Relaxed surfaces of CrPtPd5Te2 (I4mm)

Miller indices refer to the conventional cell with roughly a = 4.0 Å, c = 20.4 Å. A slab's termination, or an adsorbate's site, needn't be the most stable one. Unless it was free, the lattice is the bulk crystal's, which may come from another functional.

A (001) slab (2 Cr, 10 Pd, 2 Pt and 4 Te atoms), relaxed in r2SCAN with the first 8 atoms held:
18
Lattice="5.6819 0 0 0 5.6819 0 0 0 21.8785" pbc="T T F"
Pd 0 0 10.703
Cr 2.841 0 10.748
Cr 0 2.841 10.748
Pd 2.841 2.841 10.703
Pd 1.42 1.42 12.597
Pd 4.261 1.42 12.597
Pd 1.42 4.261 12.597
Pd 4.261 4.261 12.597
Te 0 0 7.163
Te 2.841 2.841 7.163
Pd 1.42 1.42 8.845
Pd 4.261 1.42 8.845
Pd 1.42 4.261 8.845
Pd 4.261 4.261 8.845
Pt 2.841 0 14.552
Pt 0 2.841 14.552
Te 0 0 14.675
Te 2.841 2.841 14.675
